Relaxed structures from a DFT study of the Σ51 (551)[1-10] symmetric tilt grain boundary in CsCl-type RuAl

They can include metastable forms and reference structures, such as a clean host or a free molecule. Learned potentials proposed many of the starting structures, and made any amorphous part.

One form of the boundary (60 Al and 60 Ru atoms), relaxed in r2SCAN:
120
Lattice="4.2186 0 0 2.1093 15.0636 0 0 0 25.6249" pbc="T T T"
Al 2.109 7.66 0.315
Ru 4.219 6.159 0.611
Al 2.109 4.687 0.915
Ru 4.219 3.228 1.108
Al 2.109 1.807 1.281
Ru 4.219 0.338 1.378
Al 4.219 13.936 1.491
Ru 2.109 12.427 1.653
Al 4.219 10.919 1.844
Ru 2.109 9.46 2.056
Al 4.219 8.02 2.212
Ru 2.109 6.434 2.813
Al 4.219 4.889 3
Ru 2.109 3.57 3.38
Ru 2.109 0.638 3.526
Al 4.219 2.106 3.479
Ru 4.219 12.713 3.64
Al 2.109 14.232 3.57
Al 2.109 11.185 3.861
Ru 4.219 9.637 4.154
Al 2.109 8.362 4.328
Ru 4.219 6.859 4.532
Ru 4.219 0.781 5.679
Al 2.109 2.272 5.679
Ru 4.219 3.843 5.679
Al 2.109 5.278 5.679
Al 4.219 11.498 5.679
Ru 2.109 12.914 5.679
Al 4.219 14.36 5.679
Ru 4.219 6.859 6.825
Al 2.109 8.362 7.029
Ru 4.219 9.637 7.203
Al 2.109 11.185 7.496
Ru 4.219 12.713 7.717
Ru 2.109 0.638 7.832
Al 2.109 14.232 7.787
Al 4.219 2.106 7.878
Ru 2.109 3.57 7.977
Al 4.219 4.889 8.357
Ru 2.109 6.434 8.544
Al 4.219 8.02 9.146
Ru 2.109 9.46 9.302
Al 4.219 10.919 9.513
Ru 2.109 12.427 9.704
Al 4.219 13.936 9.867
Ru 4.219 0.338 9.979
Al 2.109 1.807 10.076
Ru 4.219 3.228 10.249
Al 2.109 4.687 10.442
Ru 4.219 6.159 10.746
Al 2.109 7.66 11.042
Ru 4.219 9.179 11.381
Al 2.109 10.665 11.588
Ru 4.219 12.124 11.795
Al 2.109 13.595 11.934
Ru 2.109 0 12.085
Al 4.219 1.468 12.236
Ru 2.109 2.94 12.375
Al 4.219 4.398 12.582
Ru 2.109 5.884 12.789
Al 4.219 7.404 13.127
Ru 2.109 8.905 13.424
Al 4.219 10.377 13.728
Ru 2.109 11.836 13.921
Al 4.219 13.256 14.094
Ru 2.109 14.725 14.191
Al 2.109 1.128 14.303
Ru 4.219 2.637 14.466
Al 2.109 4.145 14.656
Ru 4.219 5.604 14.868
Al 2.109 7.043 15.024
Ru 4.219 8.63 15.626
Al 2.109 10.175 15.812
Ru 4.219 11.494 16.192
Al 2.109 12.958 16.291
Ru 4.219 14.426 16.338
Al 4.219 0.832 16.382
Ru 2.109 2.35 16.453
Al 4.219 3.878 16.673
Ru 2.109 5.426 16.966
Al 4.219 6.702 17.141
Ru 2.109 8.204 17.345
Al 2.109 0.703 18.491
Ru 4.219 2.15 18.491
Al 2.109 3.566 18.491
Al 4.219 9.785 18.491
Ru 2.109 11.221 18.491
Al 4.219 12.792 18.491
Ru 2.109 14.283 18.491
Ru 2.109 8.204 19.637
Al 4.219 6.702 19.842
Ru 2.109 5.426 20.016
Al 4.219 3.878 20.309
Ru 2.109 2.35 20.529
Al 4.219 0.832 20.6
Ru 4.219 14.426 20.644
Al 2.109 12.958 20.691
Ru 4.219 11.494 20.79
Al 2.109 10.175 21.17
Ru 4.219 8.63 21.357
Al 2.109 7.043 21.958
Ru 4.219 5.604 22.114
Al 2.109 4.145 22.326
Ru 4.219 2.637 22.516
Al 2.109 1.128 22.679
Ru 2.109 14.725 22.791
Al 4.219 13.256 22.888
Ru 2.109 11.836 23.061
Al 4.219 10.377 23.255
Ru 2.109 8.905 23.559
Al 4.219 7.404 23.855
Ru 2.109 5.884 24.193
Al 4.219 4.398 24.4
Ru 2.109 2.94 24.607
Al 4.219 1.468 24.747
Ru 2.109 0 24.897
Al 2.109 13.595 25.048
Ru 4.219 12.124 25.187
Al 2.109 10.665 25.394
Ru 4.219 9.179 25.602

One form of the boundary (60 Al and 60 Ru atoms), relaxed in r2SCAN:
120
Lattice="4.2186 0 0 2.1093 15.0636 0 0 0 25.6551" pbc="T T T"
Al 2.1 7.735 0.293
Ru 4.209 6.23 0.578
Al 2.102 4.774 0.9
Ru 4.213 3.349 1.141
Al 2.105 1.91 1.283
Ru 4.215 0.446 1.4
Al 4.216 14.039 1.497
Ru 2.107 12.524 1.643
Al 4.214 11.009 1.814
Ru 2.103 9.541 2.021
Al 4.214 8.043 2.218
Ru 2.106 6.53 2.746
Al 4.215 5.082 3.093
Ru 2.107 3.648 3.366
Ru 2.107 0.709 3.538
Al 4.216 2.194 3.513
Ru 4.217 12.784 3.629
Al 2.108 14.298 3.584
Al 2.104 11.265 3.818
Ru 4.206 9.727 4.083
Al 2.09 8.447 4.257
Ru 4.202 7.12 4.732
Al 2.117 5.376 5.318
Ru 4.216 0.809 5.694
Al 2.107 2.317 5.677
Ru 4.214 3.923 5.736
Al 4.222 11.511 5.652
Ru 2.11 12.92 5.676
Al 4.217 14.375 5.677
Al 2.202 8.232 6.932
Ru 4.353 6.551 6.981
Ru 4.277 9.547 7.088
Al 2.136 11.113 7.46
Ru 4.229 12.652 7.709
Al 2.112 14.179 7.799
Ru 2.104 0.577 7.851
Al 4.201 2.02 7.934
Ru 2.078 3.469 8.043
Al 4.166 4.713 8.531
Ru 2.095 6.38 8.553
Al 4.217 7.98 9.112
Ru 2.125 9.364 9.242
Al 4.232 10.824 9.471
Ru 2.118 12.332 9.694
Al 4.221 13.842 9.874
Ru 4.215 0.231 10.013
Al 2.103 1.697 10.109
Ru 4.212 3.098 10.335
Al 2.099 4.601 10.483
Ru 4.213 6.095 10.749
Al 2.108 7.589 11.036
Ru 4.224 9.097 11.361
Al 2.114 10.577 11.563
Ru 4.223 12.023 11.791
Al 2.112 13.475 11.965
Ru 4.221 14.95 12.108
Al 4.22 1.34 12.278
Ru 2.111 2.838 12.399
Al 4.223 4.322 12.593
Ru 2.117 5.809 12.799
Al 4.228 7.328 13.121
Ru 2.119 8.833 13.406
Al 4.226 10.29 13.727
Ru 2.115 11.715 13.968
Al 4.223 13.154 14.111
Ru 2.113 14.618 14.227
Al 2.112 1.024 14.325
Ru 4.221 2.54 14.471
Al 2.114 4.055 14.642
Ru 4.225 5.523 14.849
Al 2.114 7.02 15.046
Ru 4.222 8.533 15.574
Al 2.113 9.981 15.92
Ru 4.221 11.415 16.193
Al 2.112 12.869 16.341
Al 4.22 0.765 16.411
Ru 4.221 14.354 16.365
Ru 2.111 2.28 16.457
Al 4.224 3.799 16.646
Ru 2.122 5.337 16.911
Al 4.238 6.617 17.085
Ru 2.126 7.943 17.559
Al 4.211 9.687 18.146
Al 2.111 0.688 18.504
Ru 4.218 2.144 18.504
Al 2.106 3.552 18.479
Al 4.221 12.747 18.505
Ru 2.112 14.255 18.522
Ru 2.114 11.141 18.564
Al 4.126 6.832 19.759
Ru 1.975 8.512 19.809
Ru 2.051 5.517 19.916
Al 4.192 3.951 20.288
Ru 2.099 2.412 20.537
Al 4.216 0.884 20.626
Ru 4.224 14.487 20.678
Al 2.127 13.044 20.761
Ru 4.25 11.595 20.871
Ru 4.233 8.683 21.38
Al 2.162 10.351 21.359
Al 2.111 7.084 21.94
Ru 4.203 5.699 22.07
Al 2.096 4.24 22.299
Ru 4.21 2.731 22.521
Al 2.107 1.221 22.701
Ru 2.113 14.833 22.84
Al 4.225 13.367 22.937
Ru 2.116 11.966 23.162
Al 4.229 10.462 23.311
Ru 2.115 8.969 23.576
Al 4.22 7.475 23.864
Ru 2.104 5.967 24.188
Al 4.214 4.486 24.39
Ru 2.105 3.04 24.619
Al 4.216 1.589 24.792
Ru 2.107 0.114 24.936
Al 2.107 13.724 25.106
Ru 4.217 12.226 25.226
Al 2.105 10.741 25.42
Ru 4.211 9.254 25.626

One form of the boundary (60 Al and 60 Ru atoms), relaxed in r2SCAN:
120
Lattice="4.2186 0 0 2.1093 15.0636 0 0 0 25.6878" pbc="T T T"
Ru 4.219 6.285 0.116
Al 2.109 4.826 0.413
Ru 4.219 3.4 0.679
Al 2.109 1.966 0.84
Ru 4.219 0.51 0.981
Al 4.219 14.111 1.096
Ru 2.109 12.594 1.232
Al 4.219 11.074 1.387
Ru 2.109 9.582 1.62
Al 4.219 8.046 1.858
Ru 2.109 6.59 2.241
Al 4.219 5.147 2.627
Ru 2.109 3.688 2.885
Ru 2.109 0.765 3.125
Al 4.219 2.246 3.08
Ru 4.219 12.837 3.221
Al 2.109 14.356 3.181
Al 2.109 11.329 3.386
Ru 4.219 9.815 3.631
Al 2.109 8.464 3.869
Ru 4.219 7.157 4.335
Al 2.109 5.524 4.66
Ru 4.219 3.986 5.24
Al 4.219 11.521 5.237
Ru 4.219 0.859 5.29
Al 2.109 2.376 5.264
Ru 2.109 12.935 5.264
Al 4.219 14.408 5.264
Ru 2.109 7.916 6.358
Al 4.219 6.251 6.457
Ru 4.219 9.284 6.464
Al 2.109 11.07 6.969
Ru 4.219 12.618 7.292
Ru 2.109 0.564 7.447
Al 2.109 14.176 7.379
Al 4.219 2.023 7.546
Ru 2.109 3.521 7.673
Ru 2.109 6.287 8.196
Al 4.219 4.69 8.303
Al 4.219 7.853 8.631
Ru 2.109 9.275 8.675
Al 4.219 10.758 9.014
Ru 2.109 12.259 9.234
Al 4.219 13.795 9.46
Ru 4.219 0.176 9.607
Al 2.109 1.635 9.718
Ru 4.219 3.02 9.979
Al 2.109 4.523 10.192
Ru 4.219 6.062 10.387
Al 2.109 7.556 10.621
Ru 4.219 9.041 10.851
Al 2.109 10.518 11.112
Ru 4.219 11.964 11.346
Al 2.109 13.414 11.53
Ru 4.219 14.885 11.707
Al 4.219 1.263 11.887
Ru 2.109 2.758 12.026
Al 4.219 4.265 12.218
Ru 2.109 5.781 12.433
Al 4.219 7.3 12.704
Ru 2.109 8.779 12.96
Al 4.219 10.238 13.257
Ru 2.109 11.664 13.523
Al 4.219 13.098 13.684
Ru 2.109 14.553 13.824
Al 2.109 0.952 13.94
Ru 4.219 2.47 14.076
Al 2.109 3.99 14.231
Ru 4.219 5.482 14.464
Al 2.109 7.018 14.702
Ru 4.219 8.474 15.085
Al 2.109 9.916 15.471
Ru 4.219 11.375 15.728
Al 2.109 12.818 15.924
Al 4.219 0.707 16.025
Ru 4.219 14.299 15.969
Ru 2.109 2.226 16.065
Al 4.219 3.735 16.23
Ru 2.109 5.249 16.475
Al 4.219 6.6 16.713
Ru 2.109 7.906 17.179
Al 4.219 9.54 17.504
Al 2.109 0.656 18.108
Ru 4.219 2.129 18.108
Al 2.109 3.543 18.081
Ru 2.109 11.077 18.084
Al 4.219 12.688 18.107
Ru 2.109 14.204 18.134
Ru 4.219 7.148 19.202
Ru 2.109 5.78 19.308
Al 2.109 8.813 19.301
Al 4.219 3.994 19.813
Ru 2.109 2.445 20.136
Al 4.219 0.887 20.223
Ru 4.219 14.5 20.29
Al 2.109 13.041 20.39
Ru 4.219 11.542 20.517
Ru 4.219 8.776 21.04
Al 2.109 10.373 21.147
Ru 4.219 5.789 21.519
Al 2.109 7.21 21.475
Al 2.109 4.305 21.857
Ru 4.219 2.805 22.078
Al 2.109 1.269 22.304
Ru 2.109 14.887 22.451
Al 4.219 13.428 22.562
Ru 2.109 12.044 22.823
Al 4.219 10.54 23.036
Ru 2.109 9.001 23.231
Al 4.219 7.507 23.465
Ru 2.109 6.023 23.695
Al 4.219 4.545 23.956
Ru 2.109 3.1 24.19
Al 4.219 1.65 24.374
Ru 2.109 0.179 24.55
Al 2.109 13.801 24.731
Ru 4.219 12.305 24.87
Al 2.109 10.799 25.062
Ru 4.219 9.282 25.276
Al 2.109 7.764 25.548

One form of the boundary (60 Al and 60 Ru atoms), relaxed in r2SCAN:
120
Lattice="4.2186 0 0 2.1093 15.0636 0 0 0 25.421" pbc="T T T"
Ru 4.783 10.485 0.067
Al 2.698 9.035 0.276
Ru 4.831 7.532 0.531
Al 2.698 6.029 0.786
Ru 4.783 4.578 0.995
Al 2.627 3.12 1.159
Ru 0.468 1.645 1.377
Al 2.574 0.17 1.509
Ru 2.574 13.727 1.792
Al 4.754 12.199 1.979
Ru 2.693 10.759 2.217
Al 4.83 9.319 2.381
Ru 2.742 7.863 2.586
Al 4.815 6.37 2.836
Ru 2.657 4.856 3.107
Al 4.669 3.36 3.311
Ru 2.511 1.9 3.46
Al 0.38 0.488 3.654
Ru 4.606 14.054 3.741
Al 2.601 12.497 4.049
Ru 4.847 11.011 4.352
Al 2.807 9.623 4.6
Ru 4.961 8.171 4.716
Al 2.801 6.755 4.79
Ru 4.853 5.178 5.17
Al 2.411 3.461 5.388
Al 2.346 0.702 5.734
Ru 4.455 2.156 5.772
Al 4.537 12.904 5.839
Ru 2.338 14.295 5.867
Ru 3.164 5.308 6.886
Al 1.055 6.986 6.886
Ru 3.164 8.321 6.886
Al 5.273 9.835 6.886
Ru 3.164 11.217 6.886
Al 6.009 12.904 7.934
Ru 3.99 14.295 7.906
Al 3.982 0.702 8.038
Ru 1.873 2.156 8.001
Al 3.917 3.461 8.385
Ru 1.475 5.178 8.603
Al 3.527 6.755 8.983
Ru 1.367 8.171 9.056
Al 3.521 9.623 9.173
Ru 5.699 11.011 9.421
Al 3.727 12.497 9.724
Ru 5.941 14.054 10.032
Al 1.73 0.488 10.119
Ru 3.817 1.9 10.313
Al 1.659 3.36 10.462
Ru 3.671 4.856 10.666
Al 1.513 6.37 10.937
Ru 3.586 7.863 11.187
Al 1.498 9.319 11.392
Ru 3.635 10.759 11.556
Al 5.793 12.199 11.794
Ru 3.754 13.727 11.981
Al 3.754 0.17 12.264
Ru 1.641 1.645 12.395
Al 3.701 3.12 12.614
Ru 1.545 4.578 12.778
Al 3.63 6.029 12.987
Ru 1.497 7.532 13.242
Al 3.63 9.035 13.497
Ru 1.545 10.485 13.706
Al 3.701 11.943 13.87
Ru 5.86 13.418 14.088
Al 3.754 14.894 14.219
Ru 3.754 1.336 14.503
Al 1.574 2.865 14.689
Ru 3.635 4.305 14.928
Al 1.498 5.744 15.092
Ru 3.586 7.2 15.296
Al 1.513 8.694 15.547
Ru 3.671 10.207 15.817
Al 1.659 11.704 16.021
Ru 3.817 13.164 16.17
Al 5.948 14.576 16.365
Ru 1.722 1.01 16.452
Al 3.727 2.567 16.76
Ru 1.481 4.053 17.063
Al 3.521 5.44 17.31
Ru 1.367 6.893 17.427
Al 3.527 8.309 17.5
Ru 1.475 9.885 17.881
Al 3.917 11.602 18.098
Al 3.982 14.361 18.445
Al 1.791 2.159 18.55
Ru 1.873 12.907 18.482
Ru 3.99 0.768 18.578
Ru 3.164 3.847 19.597
Al 1.055 5.229 19.597
Ru 3.164 6.743 19.597
Al 5.273 8.078 19.597
Ru 3.164 9.755 19.597
Ru 2.338 0.768 20.616
Al 0.319 2.159 20.644
Ru 4.455 12.907 20.712
Al 2.346 14.361 20.749
Al 2.411 11.602 21.096
Ru 4.853 9.885 21.313
Al 2.801 8.309 21.694
Ru 4.961 6.893 21.767
Al 2.807 5.44 21.883
Ru 0.629 4.053 22.131
Al 2.601 2.567 22.434
Ru 0.387 1.01 22.742
Al 4.598 14.576 22.829
Ru 2.511 13.164 23.023
Al 4.669 11.704 23.173
Ru 2.657 10.207 23.377
Al 4.815 8.694 23.647
Ru 2.742 7.2 23.898
Al 4.83 5.744 24.102
Ru 2.693 4.305 24.266
Al 0.535 2.865 24.505
Ru 2.574 1.336 24.691
Al 2.574 14.894 24.975
Ru 4.687 13.418 25.106
Al 2.627 11.943 25.324

One form of the boundary (122 Al and 122 Ru atoms), relaxed in r2SCAN:
244
Lattice="8.4373 0 0 2.1093 15.0636 0 0 0 26.0309" pbc="T T T"
Al 3.162 13.391 0.018
Al 7.387 13.38 0.004
Ru 9.494 11.917 0.232
Ru 5.274 11.917 0.262
Al 3.167 10.436 0.464
Al 7.381 10.427 0.451
Ru 9.493 8.978 0.631
Ru 5.272 8.959 0.66
Ru 5.274 6.104 0.848
Al 3.154 7.531 0.754
Al 7.393 7.533 0.755
Ru 1.053 6.085 0.877
Al 7.38 4.628 1.044
Al 3.165 4.636 1.057
Ru 5.273 3.146 1.246
Ru 1.053 3.147 1.277
Al 3.16 1.684 1.504
Al 7.385 1.672 1.49
Ru 5.272 0.125 1.729
Ru 1.054 0.13 1.761
Al 5.271 13.649 2.08
Al 9.492 13.654 2.058
Ru 3.163 12.193 2.38
Ru 7.384 12.175 2.359
Al 5.269 10.732 2.582
Al 9.496 10.734 2.562
Ru 3.163 9.322 2.8
Ru 7.384 9.325 2.799
Al 5.275 7.891 2.946
Al 9.491 7.892 2.915
Al 5.274 5.005 3.046
Ru 3.16 6.43 2.995
Ru 7.386 6.426 2.991
Al 1.055 4.973 3.107
Ru 3.189 3.441 3.33
Ru 7.358 3.438 3.322
Al 1.055 1.883 3.541
Al 5.275 1.879 3.487
Ru 3.184 0.4 3.806
Ru 7.365 0.397 3.801
Al 7.384 13.938 4.048
Al 3.164 13.966 4.103
Ru 5.279 12.459 4.504
Ru 9.488 12.455 4.492
Al 3.166 11.076 4.9
Al 7.381 11.072 4.911
Ru 5.273 9.654 5.025
Ru 9.493 9.66 5.018
Ru 1.054 6.716 5.12
Ru 5.274 6.674 5.123
Al 3.17 8.186 5.107
Al 7.377 8.184 5.105
Ru 1.054 3.741 5.241
Ru 5.273 3.741 5.197
Al 3.144 5.271 5.175
Al 7.402 5.267 5.171
Al 3.132 2.16 5.51
Al 7.414 2.161 5.505
Ru 1.053 0.624 5.928
Ru 5.275 0.596 5.91
Al 5.258 14.294 6.008
Al 9.507 14.287 6.006
Ru 5.274 2.521 7.262
Al 1.054 2.591 7.262
Ru 3.202 3.92 7.262
Ru 7.345 3.919 7.262
Al 1.055 5.394 7.262
Al 5.273 5.408 7.262
Ru 3.159 6.833 7.262
Ru 7.387 6.831 7.262
Al 5.272 8.317 7.262
Al 9.493 8.322 7.262
Ru 3.162 9.865 7.262
Ru 7.385 9.855 7.262
Al 5.277 11.343 7.262
Al 9.489 11.348 7.262
Ru 3.169 13.034 7.262
Ru 7.378 13.02 7.262
Al 5.258 14.294 8.516
Al 9.507 14.287 8.518
Ru 1.053 0.624 8.596
Ru 5.275 0.596 8.613
Al 3.132 2.16 9.014
Al 7.414 2.161 9.019
Ru 1.054 3.741 9.283
Ru 5.273 3.741 9.327
Al 3.144 5.271 9.349
Al 7.402 5.267 9.352
Ru 1.054 6.716 9.404
Ru 5.274 6.674 9.401
Al 3.17 8.186 9.417
Al 7.377 8.184 9.419
Ru 5.273 9.654 9.498
Ru 9.493 9.66 9.506
Al 3.166 11.076 9.624
Al 7.381 11.072 9.613
Ru 5.279 12.459 10.02
Ru 9.488 12.455 10.032
Al 3.164 13.966 10.421
Al 7.384 13.938 10.476
Ru 3.184 0.4 10.718
Ru 7.365 0.397 10.723
Al 1.055 1.883 10.983
Al 5.275 1.879 11.037
Ru 3.189 3.441 11.194
Ru 7.358 3.438 11.202
Al 1.055 4.973 11.417
Al 5.274 5.005 11.478
Ru 3.16 6.43 11.529
Ru 7.386 6.426 11.532
Al 5.275 7.891 11.578
Al 9.491 7.892 11.609
Ru 3.163 9.322 11.724
Ru 7.384 9.325 11.724
Al 5.269 10.732 11.942
Al 9.496 10.734 11.962
Ru 3.163 12.193 12.144
Ru 7.384 12.175 12.165
Al 5.271 13.649 12.444
Al 9.492 13.654 12.466
Ru 1.054 0.13 12.763
Ru 5.272 0.125 12.795
Al 3.16 1.684 13.02
Al 7.385 1.672 13.033
Ru 1.053 3.147 13.247
Ru 5.273 3.146 13.277
Al 3.165 4.636 13.467
Al 7.38 4.628 13.479
Ru 1.053 6.085 13.647
Ru 5.274 6.104 13.675
Al 3.154 7.531 13.77
Al 7.393 7.533 13.769
Ru 5.272 8.959 13.864
Ru 9.493 8.978 13.893
Al 3.167 10.436 14.06
Al 7.381 10.427 14.072
Ru 5.274 11.917 14.262
Ru 9.494 11.917 14.292
Al 3.162 13.391 14.506
Al 7.387 13.38 14.52
Ru 5.275 14.938 14.744
Ru 9.492 14.933 14.777
Al 1.054 1.41 15.074
Al 5.276 1.415 15.095
Ru 3.163 2.888 15.374
Ru 7.384 2.87 15.395
Al 1.05 4.329 15.577
Al 5.278 4.331 15.597
Ru 3.163 5.738 15.815
Ru 7.384 5.741 15.816
Al 1.056 7.172 15.931
Al 5.272 7.173 15.961
Ru 3.161 8.637 16.007
Ru 7.386 8.633 16.01
Al 5.273 10.059 16.061
Al 9.492 10.09 16.123
Ru 3.188 11.626 16.337
Ru 7.358 11.622 16.345
Al 5.272 13.185 16.502
Al 9.492 13.181 16.557
Ru 3.182 14.666 16.817
Ru 7.363 14.663 16.822
Al 3.163 1.125 17.064
Al 7.383 1.098 17.118
Ru 1.059 2.608 17.507
Ru 5.267 2.605 17.519
Al 3.165 3.992 17.926
Al 7.38 3.988 17.915
Ru 1.054 5.404 18.033
Ru 5.273 5.41 18.041
Al 3.17 6.879 18.12
Al 7.377 6.878 18.122
Ru 9.493 8.347 18.136
Ru 5.273 8.389 18.138
Al 3.144 9.797 18.187
Al 7.403 9.793 18.19
Ru 5.274 11.323 18.212
Ru 9.493 11.323 18.257
Al 3.133 12.903 18.52
Al 7.415 12.904 18.525
Ru 9.494 14.44 18.943
Ru 5.271 14.468 18.926
Al 1.039 0.777 19.022
Al 5.289 0.769 19.024
Ru 3.168 2.043 20.277
Ru 7.377 2.03 20.277
Al 1.057 3.716 20.277
Al 5.27 3.721 20.277
Ru 3.162 5.208 20.277
Ru 7.384 5.198 20.277
Al 1.054 6.741 20.277
Al 5.274 6.746 20.277
Ru 3.159 8.233 20.277
Ru 7.388 8.231 20.277
Al 5.274 9.656 20.277
Al 9.491 9.669 20.277
Ru 3.201 11.145 20.277
Ru 7.345 11.144 20.277
Ru 5.273 12.543 20.277
Al 9.493 12.473 20.277
Al 1.039 0.777 21.533
Al 5.289 0.769 21.531
Ru 9.494 14.44 21.611
Ru 5.271 14.468 21.629
Al 3.133 12.903 22.034
Al 7.415 12.904 22.029
Ru 5.274 11.323 22.343
Ru 9.493 11.323 22.298
Al 3.17 6.879 22.434
Al 7.377 6.878 22.433
Ru 9.493 8.347 22.419
Ru 5.273 8.389 22.417
Al 3.144 9.797 22.368
Al 7.403 9.793 22.364
Ru 1.054 5.404 22.521
Ru 5.273 5.41 22.514
Al 3.165 3.992 22.628
Al 7.38 3.988 22.64
Ru 1.059 2.608 23.047
Ru 5.267 2.605 23.035
Al 7.383 1.098 23.437
Al 3.163 1.125 23.491
Ru 3.182 14.666 23.738
Ru 7.363 14.663 23.733
Al 9.492 13.181 23.998
Al 5.272 13.185 24.052
Ru 3.188 11.626 24.218
Ru 7.358 11.622 24.209
Al 9.492 10.09 24.432
Ru 3.161 8.637 24.548
Ru 7.386 8.633 24.545
Al 5.273 10.059 24.493
Al 1.056 7.172 24.624
Al 5.272 7.173 24.594
Ru 3.163 5.738 24.74
Ru 7.384 5.741 24.739
Al 1.05 4.329 24.978
Al 5.278 4.331 24.958
Ru 3.163 2.888 25.18
Ru 7.384 2.87 25.16
Al 1.054 1.41 25.481
Al 5.276 1.415 25.46
Ru 5.275 14.938 25.811
Ru 9.492 14.933 25.778

The cleaved cell (60 Al and 60 Ru atoms, net moment 0.9 μB), relaxed in r2SCAN:
120
Lattice="4.2186 0 0 2.1093 15.0636 0 0 0 38.6249" pbc="T T F"
Ru 4.219 6.818 6.956
Al 2.11 8.374 6.952
Ru 4.219 9.685 7.175
Al 2.11 11.162 7.395
Ru 4.219 12.582 7.563
Al 2.11 14.032 7.79
Ru 2.11 0.432 7.951
Al 4.219 1.88 8.167
Ru 2.11 3.373 8.299
Ru 2.11 6.385 8.535
Al 4.219 4.793 8.559
Al 4.219 7.989 9.114
Ru 2.11 9.395 9.273
Al 4.219 10.856 9.481
Ru 2.11 12.29 9.691
Al 4.219 13.734 9.853
Ru 4.219 0.134 10.061
Al 2.11 1.616 10.208
Ru 4.219 3.089 10.408
Al 2.11 4.595 10.556
Ru 4.219 6.093 10.786
Al 2.11 7.584 11.041
Ru 4.219 9.084 11.361
Al 2.11 10.568 11.593
Ru 4.219 11.996 11.803
Al 2.11 13.427 11.985
Ru 4.219 14.899 12.126
Al 4.219 1.3 12.295
Ru 2.11 2.809 12.456
Al 4.219 4.311 12.634
Ru 2.11 5.804 12.823
Al 4.219 7.315 13.142
Ru 2.11 8.815 13.423
Al 4.219 10.266 13.742
Ru 2.11 11.689 13.993
Al 4.219 13.119 14.14
Ru 2.11 14.584 14.254
Al 2.11 0.981 14.351
Ru 4.219 2.507 14.493
Al 2.11 4.046 14.671
Ru 4.219 5.506 14.879
Al 2.11 7.006 15.077
Ru 4.219 8.506 15.584
Al 2.11 9.948 15.941
Ru 4.219 11.384 16.223
Al 4.219 0.735 16.442
Al 2.11 12.838 16.372
Ru 4.219 14.325 16.396
Ru 2.11 2.253 16.475
Al 4.219 3.774 16.668
Ru 2.11 5.308 16.928
Al 4.219 6.596 17.111
Ru 2.11 7.918 17.605
Al 4.219 9.637 18.128
Al 2.11 0.669 18.533
Ru 4.219 2.126 18.527
Al 2.11 3.534 18.497
Al 4.219 12.716 18.533
Ru 2.11 11.106 18.607
Ru 2.11 14.225 18.553
Al 4.219 6.885 19.759
Ru 2.11 5.554 19.892
Ru 2.11 8.565 19.858
Al 4.219 3.979 20.271
Al 4.219 0.858 20.641
Ru 2.11 2.411 20.559
Ru 4.219 14.46 20.709
Al 2.11 13.032 20.806
Ru 4.219 11.59 20.926
Ru 4.219 8.737 21.404
Al 2.11 10.373 21.444
Al 2.11 7.125 21.946
Ru 4.219 5.741 22.051
Al 2.11 4.287 22.268
Ru 4.219 2.735 22.493
Al 2.11 1.179 22.703
Ru 2.11 14.8 22.862
Al 4.219 13.345 22.999
Ru 2.11 11.961 23.249
Al 4.219 10.463 23.418
Ru 2.11 8.995 23.631
Al 4.219 7.546 23.872
Ru 2.11 6.021 24.17
Al 4.219 4.535 24.332
Ru 2.11 3.037 24.531
Al 4.219 1.542 24.748
Ru 2.11 0.067 24.95
Al 2.11 13.675 25.181
Ru 4.219 12.202 25.332
Al 2.11 10.726 25.558
Ru 4.219 9.279 25.762
Al 2.11 7.834 25.983
Ru 4.219 6.319 26.189
Al 2.11 4.811 26.415
Ru 4.219 3.342 26.617
Al 2.11 1.867 26.814
Ru 4.219 0.397 27.038
Al 4.219 13.973 27.221
Ru 2.11 12.489 27.456
Al 4.219 11.012 27.67
Ru 2.11 9.563 27.894
Al 4.219 8.085 28.054
Ru 2.11 6.594 28.256
Al 4.219 5.121 28.48
Ru 2.11 3.645 28.68
Al 4.219 2.175 28.914
Ru 2.11 0.704 29.089
Al 2.11 14.288 29.318
Ru 4.219 12.821 29.476
Al 2.11 11.341 29.762
Ru 4.219 9.824 30.024
Al 2.11 8.329 30.134
Ru 4.219 6.892 30.337
Al 2.11 5.413 30.535
Ru 4.219 3.947 30.779
Al 2.11 2.469 30.951
Ru 4.219 1.003 31.195
Al 4.219 14.608 31.344
Ru 2.11 13.144 31.596
Al 4.219 11.748 31.673
